Relaxed crystal structures

Li2Pt (Fm-3m), relaxed in HSE06:
{"group": "Fm-3m", "cell": {"a": 5.923}, "sites": [["Li", "8c", 0.25, 0.25, 0.25], ["Pt", "4a", 0, 0, 0]]}

Tl2Te (Fm-3m), relaxed in HSE06:
{"group": "Fm-3m", "cell": {"a": 7.896}, "sites": [["Tl", "8c", 0.25, 0.25, 0.25], ["Te", "4a", 0, 0, 0]]}

Cu2Te (Fm-3m), relaxed in HSE06:
{"group": "Fm-3m", "cell": {"a": 6.18}, "sites": [["Cu", "8c", 0.25, 0.25, 0.25], ["Te", "4a", 0, 0, 0]]}

PtBe2 (Fm-3m), relaxed in HSE06:
{"group": "Fm-3m", "cell": {"a": 5.328}, "sites": [["Be", "8c", 0.25, 0.25, 0.25], ["Pt", "4a", 0, 0, 0]]}

ThTe2 (Fm-3m), relaxed in HSE06:
{"group": "Fm-3m", "cell": {"a": 7.514}, "sites": [["Te", "8c", 0.25, 0.25, 0.25], ["Th", "4a", 0, 0, 0]]}

Mg2Sn (Fm-3m), relaxed in HSE06:
{"group": "Fm-3m", "cell": {"a": 6.76}, "sites": [["Mg", "8c", 0.25, 0.25, 0.25], ["Sn", "4a", 0, 0, 0]]}

WAl2 (Fm-3m), relaxed in HSE06:
{"group": "Fm-3m", "cell": {"a": 6.114}, "sites": [["Al", "8c", 0.25, 0.25, 0.25], ["W", "4a", 0, 0, 0]]}

Ba2Sn (Fm-3m), relaxed in HSE06:
{"group": "Fm-3m", "cell": {"a": 8.434}, "sites": [["Ba", "8c", 0.25, 0.25, 0.25], ["Sn", "4a", 0, 0, 0]]}
